Relaxed structures: P-4m2 InGaP2(100) [zincblende (110)] on F-43m BAs(110)

2 cells of InGaP2(100) on 3 of BAs(110), with [001] along [1-1-2]; the film is strained by +3.9% and +2.5% in the plane and −1.6% along its normal. The learned potential PET-MAD placed the film on the substrate, for up to three pairs of terminations. DFT then relaxed up to 6 Å on each side of the interface, with the rest of the substrate held and the rest of the film rigid, and the same atoms of each slab alone.

The interface (42 As, 42 B, 12 Ga, 12 In and 24 P atoms), relaxed in r2SCAN+rVV10:
132
Lattice="3.3803 4.7805 0 -6.7606 4.7805 0 0 0 60.48" pbc="T T F"
As -0.003 1.116 7.417
As -3.384 5.897 7.417
As -0.003 5.897 7.417
B -1.693 2.119 7.944
B -5.073 6.899 7.944
B -1.693 6.899 7.944
B -3.381 4.776 9.243
B -0.001 4.776 9.243
B -3.381 9.556 9.243
As -5.071 3.611 9.258
As -1.69 3.611 9.258
As 1.69 3.611 9.258
As 0.003 1.188 10.944
As -3.378 5.969 10.944
As 0.003 5.969 10.944
B -1.688 2.383 10.961
B -5.068 7.164 10.961
B -1.688 7.164 10.961
B 0 0 12.636
As -5.07 3.585 12.636
As -1.69 3.585 12.636
As 1.69 3.585 12.636
B -3.38 4.78 12.636
B 0 4.78 12.636
As 0 1.195 14.327
B -1.69 2.39 14.327
B 1.69 2.39 14.327
As -3.38 5.976 14.327
As 0 5.976 14.327
B -1.69 7.171 14.327
B 0 0 16.017
As -5.07 3.585 16.017
As -1.69 3.585 16.017
As 1.69 3.585 16.017
B -3.38 4.78 16.017
B 0 4.78 16.017
As 0 1.195 17.707
B -1.69 2.39 17.707
B 1.69 2.39 17.707
As -3.38 5.976 17.707
As 0 5.976 17.707
B -1.69 7.171 17.707
B 0 0 19.397
As -5.07 3.585 19.397
As -1.69 3.585 19.397
As 1.69 3.585 19.397
B -3.38 4.78 19.397
B 0 4.78 19.397
As 0 1.195 21.087
B -1.69 2.39 21.087
B 1.69 2.39 21.087
As -3.38 5.976 21.087
As 0 5.976 21.087
B -1.69 7.171 21.087
B 0 0 22.777
As -5.07 3.585 22.777
As -1.69 3.585 22.777
As 1.69 3.585 22.777
B -3.38 4.78 22.777
B 0 4.78 22.777
As 0 1.195 24.468
B -1.69 2.39 24.468
B 1.69 2.39 24.468
As -3.38 5.976 24.468
As 0 5.976 24.468
B -1.69 7.171 24.468
B -6.743 4.773 26.127
As -1.693 3.592 26.154
As 1.704 3.596 26.153
B -3.395 4.775 26.171
B -0.004 4.783 26.158
As -1.699 8.354 26.157
As 0.042 1.249 27.805
B -1.688 2.341 27.806
As -0.03 6.002 27.832
B -5.036 7.196 27.845
B -1.732 7.158 27.829
As -3.38 5.929 27.902
B -3.295 9.357 29.149
As -1.63 3.516 29.467
As 1.69 3.748 29.486
B -0.076 4.883 29.52
B -3.444 4.652 29.599
As -1.725 8.218 29.653
P -3.414 5.485 31.361
Ga -0.868 5.394 31.473
P -0.683 2.852 31.593
Ga -4.926 7.366 31.567
In -4.644 3.99 33.112
P -3.903 8.589 33.341
In -1.413 1.398 33.499
P -0.518 6.357 33.541
P -0.354 2.868 35.295
Ga -1.399 5.1 35.341
P -3.826 5.221 35.252
Ga -4.669 7.491 35.321
In -1.335 1.528 37.264
In -4.715 3.918 37.264
P -0.534 6.246 37.263
P -3.915 8.636 37.263
P -0.39 2.854 39.225
Ga -1.325 5.12 39.225
P -3.77 5.244 39.225
Ga -4.706 7.51 39.225
In -1.335 1.528 41.187
In -4.715 3.918 41.187
P -0.534 6.246 41.186
P -3.915 8.636 41.186
P -0.39 2.854 43.148
Ga -1.325 5.12 43.148
P -3.77 5.244 43.148
Ga -4.706 7.51 43.148
In -1.335 1.528 45.109
In -4.715 3.918 45.109
P -0.534 6.246 45.109
P -3.915 8.636 45.109
P -0.39 2.854 47.071
Ga -1.325 5.12 47.07
P -3.77 5.244 47.071
Ga -4.706 7.51 47.07
In -1.336 1.517 49.01
In -4.717 3.907 49.01
P -0.548 6.217 49.036
P -3.928 8.607 49.036
P -0.397 2.841 51.03
Ga -1.332 5.103 51.036
P -3.777 5.232 51.03
Ga -4.712 7.494 51.036
In -1.567 1.197 52.535
In -4.947 3.587 52.535
P -0.633 6.101 53.082
P -4.013 8.491 53.082

The strained slab of P-4m2 InGaP2(100) [zincblende (110)] alone (12 Ga, 12 In and 24 P atoms), relaxed in r2SCAN+rVV10:
48
Lattice="3.3803 4.7805 0 -6.7606 4.7805 0 0 0 35.84" pbc="T T F"
P -0.439 2.792 6.955
P -3.819 5.184 6.955
Ga -1.542 4.817 7.639
Ga -4.923 7.208 7.64
In -1.323 1.543 9.022
In -4.703 3.934 9.023
P -0.513 6.274 9.175
P -3.893 8.664 9.175
P -0.402 2.845 11.065
Ga -1.33 5.117 11.126
P -3.782 5.237 11.066
Ga -4.711 7.508 11.125
In -1.329 1.536 13.057
In -4.71 3.926 13.057
P -0.528 6.254 13.057
P -3.909 8.645 13.057
P -0.384 2.862 15.019
Ga -1.319 5.128 15.019
P -3.764 5.252 15.019
Ga -4.7 7.518 15.019
In -1.329 1.536 16.98
In -4.71 3.926 16.98
P -0.528 6.254 16.98
P -3.909 8.645 16.98
P -0.384 2.862 18.942
Ga -1.319 5.128 18.941
P -3.764 5.252 18.942
Ga -4.7 7.518 18.941
In -1.329 1.536 20.903
In -4.71 3.926 20.903
P -0.528 6.254 20.903
P -3.909 8.645 20.903
P -0.384 2.862 22.865
Ga -1.319 5.128 22.864
P -3.764 5.252 22.865
Ga -4.7 7.518 22.864
In -1.331 1.525 24.804
In -4.711 3.915 24.804
P -0.542 6.225 24.83
P -3.922 8.615 24.83
P -0.391 2.849 26.824
Ga -1.326 5.111 26.829
P -3.771 5.24 26.824
Ga -4.707 7.502 26.829
In -1.561 1.205 28.329
In -4.941 3.595 28.329
P -0.627 6.109 28.875
P -4.008 8.499 28.875

The interface (42 As, 42 B, 12 Ga, 12 In and 24 P atoms), relaxed in r2SCAN+rVV10:
132
Lattice="3.3803 4.7805 0 -6.7606 4.7805 0 0 0 60.48" pbc="T T F"
As -0.003 1.116 7.331
As -3.384 5.897 7.331
As -0.003 5.897 7.331
B -1.693 2.119 7.858
B -5.073 6.899 7.858
B -1.693 6.899 7.858
As -5.071 3.611 9.172
As -1.69 3.611 9.172
As 1.69 3.611 9.172
B -3.381 4.776 9.157
B -0.001 4.776 9.157
B -3.381 9.556 9.157
As 0.003 1.188 10.858
B -1.688 2.383 10.875
As -3.378 5.969 10.858
As 0.003 5.969 10.858
B -5.068 7.164 10.875
B -1.688 7.164 10.875
B 0 0 12.55
As -5.07 3.585 12.55
As -1.69 3.585 12.55
As 1.69 3.585 12.55
B -3.38 4.78 12.55
B 0 4.78 12.55
As 0 1.195 14.241
B -1.69 2.39 14.241
B 1.69 2.39 14.241
As -3.38 5.976 14.241
As 0 5.976 14.241
B -1.69 7.171 14.241
B 0 0 15.931
As -5.07 3.585 15.931
As -1.69 3.585 15.931
As 1.69 3.585 15.931
B -3.38 4.78 15.931
B 0 4.78 15.931
As 0 1.195 17.621
B -1.69 2.39 17.621
B 1.69 2.39 17.621
As -3.38 5.976 17.621
As 0 5.976 17.621
B -1.69 7.171 17.621
B 0 0 19.311
As -5.07 3.585 19.311
As -1.69 3.585 19.311
As 1.69 3.585 19.311
B -3.38 4.78 19.311
B 0 4.78 19.311
As 0 1.195 21.001
B -1.69 2.39 21.001
B 1.69 2.39 21.001
As -3.38 5.976 21.001
As 0 5.976 21.001
B -1.69 7.171 21.001
B 0 0 22.691
As -5.07 3.585 22.691
As -1.69 3.585 22.691
As 1.69 3.585 22.691
B -3.38 4.78 22.691
B 0 4.78 22.691
As 0 1.195 24.382
B -1.69 2.39 24.382
B 1.69 2.39 24.382
As -3.38 5.976 24.382
As 0 5.976 24.382
B -1.69 7.171 24.382
B -3.369 4.776 26.044
As -5.057 3.592 26.057
As -1.703 3.578 26.071
As 1.688 3.59 26.083
B -0.013 4.774 26.107
B 3.379 4.78 26.052
As -0.033 1.221 27.704
B -1.728 2.382 27.738
As -3.341 6.028 27.731
B -1.657 7.185 27.743
B -5.073 7.128 27.761
As -0.002 5.931 27.854
B -3.309 4.564 29.066
B -0.06 0.084 29.345
As -5.088 3.744 29.346
As 1.745 3.529 29.458
As -1.72 3.438 29.553
B -0.07 4.661 29.615
In -0.822 1.065 31.281
P -0.079 5.426 31.453
In -1.578 7.452 31.654
P -4.144 7.817 31.686
Ga -1.177 4.196 33.261
P -3.717 4.258 33.264
P -0.343 1.962 33.525
Ga -4.756 6.445 33.466
P -0.528 5.293 35.3
In 2.025 5.286 35.331
P -3.825 7.657 35.317
In -1.239 7.756 35.291
P -0.347 1.884 37.267
Ga -1.282 4.15 37.267
P -3.727 4.274 37.267
Ga -4.663 6.54 37.267
P -0.491 5.277 39.228
In 2.088 5.338 39.228
P -3.872 7.667 39.228
In -1.292 7.729 39.228
P -0.347 1.884 41.19
Ga -1.282 4.15 41.19
P -3.727 4.274 41.19
Ga -4.663 6.54 41.19
P -0.491 5.277 43.151
In 2.088 5.338 43.151
P -3.872 7.667 43.151
In -1.292 7.729 43.151
P -0.347 1.884 45.113
Ga -1.282 4.15 45.112
P -3.727 4.274 45.113
Ga -4.663 6.54 45.112
P -0.491 5.277 47.074
In 2.088 5.338 47.074
P -3.872 7.667 47.074
In -1.292 7.729 47.074
Ga -1.295 4.136 49.005
Ga -4.676 6.527 49.005
P -0.367 1.863 49.062
P -3.747 4.253 49.062
P -0.48 5.29 50.954
P -3.86 7.681 50.954
In 2.092 5.34 51.1
In -1.288 7.73 51.1
Ga -1.496 3.852 52.507
Ga -4.876 6.243 52.507
P -0.404 1.812 53.168
P -3.785 4.202 53.168

The strained slab of P-4m2 InGaP2(100) [zincblende (110)] alone (12 Ga, 12 In and 24 P atoms), relaxed in r2SCAN+rVV10:
48
Lattice="3.3803 4.7805 0 -6.7606 4.7805 0 0 0 35.84" pbc="T T F"
P -0.593 5.16 6.971
P -3.974 7.55 6.97
In 1.854 5.034 7.513
In -1.527 7.425 7.513
P -0.358 1.906 9.013
Ga -1.29 4.172 9.006
P -3.738 4.296 9.012
Ga -4.67 6.562 9.006
P -0.508 5.277 11.013
In 2.08 5.351 11.023
P -3.889 7.667 11.013
In -1.301 7.742 11.023
P -0.356 1.906 12.976
Ga -1.292 4.171 12.975
P -3.736 4.296 12.976
Ga -4.672 6.562 12.975
P -0.5 5.298 14.937
In 2.079 5.36 14.937
P -3.881 7.688 14.937
In -1.302 7.75 14.937
P -0.356 1.906 16.898
Ga -1.292 4.171 16.898
P -3.736 4.296 16.898
Ga -4.672 6.562 16.898
P -0.5 5.298 18.859
In 2.079 5.36 18.86
P -3.881 7.688 18.859
In -1.302 7.75 18.86
P -0.356 1.906 20.821
Ga -1.292 4.171 20.821
P -3.736 4.296 20.821
Ga -4.672 6.562 20.821
P -0.5 5.298 22.782
In 2.079 5.36 22.782
P -3.881 7.688 22.782
In -1.302 7.75 22.782
Ga -1.304 4.158 24.713
Ga -4.685 6.548 24.713
P -0.376 1.885 24.771
P -3.757 4.275 24.771
P -0.489 5.312 26.663
P -3.869 7.702 26.663
In 2.083 5.362 26.809
In -1.298 7.752 26.809
Ga -1.505 3.874 28.216
Ga -4.885 6.264 28.216
P -0.414 1.833 28.876
P -3.794 4.224 28.876
